Relaxed point defects in AgCa2LaF8 (I4/mmm)

Each is one defect in a periodic cell, named by the atoms that it adds and removes. Nearby atoms may have rearranged, and its site needn't be the most stable one. Unless it was free, the lattice is the bulk crystal's, which may come from another functional.

O in place of one F atom (Ag5Ca10F39La5O, charge +1), loosely relaxed in HSE06:
60
Lattice="8.3529 2.7843 -5.6569 -2.7843 8.3529 -5.6569 8.3529 2.7843 5.6569" pbc="T T T"
Ca 5.578 8.373 -8.469
Ca 8.378 11.164 -8.48
F 6.916 9.91 -7.163
F 9.805 9.871 -7.156
F 4.206 6.935 -7.143
F 6.892 6.929 -7.134
F 4.247 9.797 -7.107
Ag 8.335 2.8 -5.65
La 5.515 5.545 -5.717
Ag 2.787 8.325 -5.632
Ag 8.338 8.38 -5.641
La 5.59 11.134 -5.612
La 11.178 11.126 -5.634
F 3.895 3.908 -4.645
F -1.342 6.944 -4.152
F 1.333 6.928 -4.165
F 6.89 6.915 -4.223
F 4.242 9.762 -4.184
F 9.81 9.769 -4.189
F 12.508 9.804 -4.162
F 9.79 12.434 -4.16
F 12.507 12.483 -4.158
F 6.717 4.233 -4.133
F 9.75 4.228 -4.102
F 4.218 6.741 -4.123
F 9.819 6.901 -4.102
F 6.921 9.837 -4.128
Ca 8.32 5.604 -2.858
Ca 11.165 8.376 -2.855
Ca 5.583 2.693 -2.811
Ca 2.715 5.568 -2.818
Ca 5.564 8.328 -2.83
Ca 8.375 11.117 -2.798
F 4.106 4.073 -1.675
F 12.592 7.012 -1.628
F 1.439 1.455 -1.503
F 7.136 4.103 -1.515
F 4.143 6.978 -1.464
F 7.076 7.024 -1.522
F 15.283 7.007 -1.474
F 9.67 9.649 -1.506
F 4.096 9.668 -1.521
F 6.975 9.702 -1.462
F 4.134 1.404 -1.434
F 1.423 4.155 -1.431
F 12.548 4.285 -1.316
F 9.84 6.97 -1.316
O 9.925 4.363 -1.21
Ag 11.009 5.452 -0.155
Ag 5.609 5.551 -0.054
La 2.782 2.775 0.002
La 8.328 8.386 0.028
F 4.174 4.148 1.359
F 9.823 4.249 1.434
F 7.08 4.129 1.517
F 6.983 7.025 1.49
F 9.645 7.002 1.5
F 4.115 1.469 1.562
Ca 5.607 2.801 2.803
Ca 8.344 5.606 2.852

O in place of one F atom (Ag5Ca10F39La5O, atomic moments summing to 0.9 μB), loosely relaxed in HSE06:
60
Lattice="8.3529 2.7843 -5.6569 -2.7843 8.3529 -5.6569 8.3529 2.7843 5.6569" pbc="T T T"
Ca 5.57 8.363 -8.472
Ca 8.345 11.191 -8.436
F 4.235 9.811 -7.152
F 6.914 9.805 -7.154
F 9.802 9.818 -7.157
F 4.213 6.912 -7.124
F 6.891 6.895 -7.147
F 9.846 12.532 -7.097
La 5.549 5.539 -5.669
La 11.164 11.116 -5.658
Ag 8.345 2.788 -5.644
Ag 2.797 8.364 -5.643
Ag 8.342 8.355 -5.648
F 4.068 4.07 -4.399
F 9.769 4.233 -4.156
F -1.342 6.939 -4.152
F 1.348 6.924 -4.173
F 6.911 6.904 -4.197
F 4.233 9.773 -4.179
F 6.922 9.815 -4.162
F 9.807 9.778 -4.18
F 12.493 9.799 -4.152
F 9.779 12.45 -4.189
F 12.479 12.476 -4.175
F 6.829 4.225 -4.144
F 4.232 6.821 -4.136
F 9.821 6.904 -4.132
Ca 5.553 2.753 -2.843
Ca 2.75 5.555 -2.847
Ca 8.383 5.57 -2.784
Ca 5.579 8.341 -2.845
Ca 11.148 8.368 -2.834
Ca 8.356 11.134 -2.819
F 4.099 4.104 -1.595
F 12.577 6.996 -1.551
F 4.126 1.436 -1.476
F 1.437 1.454 -1.462
F 1.425 4.14 -1.467
F 7.014 4.122 -1.504
F 4.136 6.982 -1.479
F 7.044 7.025 -1.5
F 15.267 6.992 -1.479
F 4.147 9.668 -1.499
F 7.003 9.705 -1.487
F 9.688 9.714 -1.49
F 9.748 7.062 -1.428
O 9.814 4.254 -1.303
Ag 11.022 5.458 -0.122
La 2.784 2.79 0.001
La 8.391 2.824 -0.012
Ag 5.589 5.563 -0.026
La 8.338 8.393 0.015
F 4.156 4.146 1.423
F 4.112 1.464 1.518
F 7.038 4.134 1.5
F 9.733 4.168 1.536
F 6.999 7.029 1.484
F 9.666 7.001 1.481
Ca 5.6 2.781 2.807
Ca 8.343 5.578 2.841

O in place of one F atom (Ag5Ca10F39La5O, charge -1), relaxed in HSE06:
60
Lattice="8.3529 2.7843 -5.6569 -2.7843 8.3529 -5.6569 8.3529 2.7843 5.6569" pbc="T T T"
Ca 5.572 8.355 -8.474
Ca 8.276 11.211 -8.41
F 6.932 9.678 -7.152
F 4.236 9.81 -7.182
F 9.925 12.466 -7.204
F 4.225 6.906 -7.138
F 6.896 6.863 -7.147
F 9.793 9.79 -7.123
La 5.564 5.536 -5.652
Ag -2.78 8.348 -5.655
La 11.155 11.135 -5.674
Ag 8.346 8.335 -5.635
Ag 2.813 8.403 -5.64
F 4.182 4.188 -4.225
F 6.892 4.196 -4.176
F 9.777 4.236 -4.23
F -1.357 6.935 -4.169
F 1.338 6.931 -4.162
F 4.227 6.882 -4.177
F 6.908 6.88 -4.167
F 9.812 6.913 -4.167
F 4.233 9.778 -4.152
F 6.952 9.793 -4.188
F 9.827 9.795 -4.154
F 12.499 9.793 -4.174
F 9.798 12.469 -4.196
F 12.479 12.467 -4.179
Ca 2.759 5.572 -2.852
Ca 5.597 8.364 -2.866
Ca 5.549 2.781 -2.845
Ca 11.148 8.364 -2.825
Ca 8.356 11.146 -2.831
Ca 8.408 5.496 -2.747
F 4.124 1.466 -1.505
F 1.417 4.131 -1.496
F 4.08 4.142 -1.529
F 6.889 4.141 -1.505
F 4.126 7.01 -1.512
F 7.015 7.028 -1.471
F 12.591 7.004 -1.511
F 15.266 6.985 -1.495
F 9.682 7.131 -1.523
F 4.202 9.681 -1.468
F 7.036 9.705 -1.508
F 9.713 9.762 -1.459
F 1.44 1.45 -1.432
O 9.674 4.112 -1.431
La 8.443 2.873 -0.09
Ag 11.004 5.43 -0.149
La 2.781 2.802 -0.003
Ag 5.576 5.577 -0.015
La 8.357 8.389 0.009
F 4.11 1.472 1.473
F 4.141 4.15 1.472
F 7.014 4.158 1.468
F 7.015 7.036 1.493
F 9.684 7.02 1.476
F 9.683 4.114 1.631
Ca 5.617 2.78 2.785
Ca 8.348 5.56 2.825
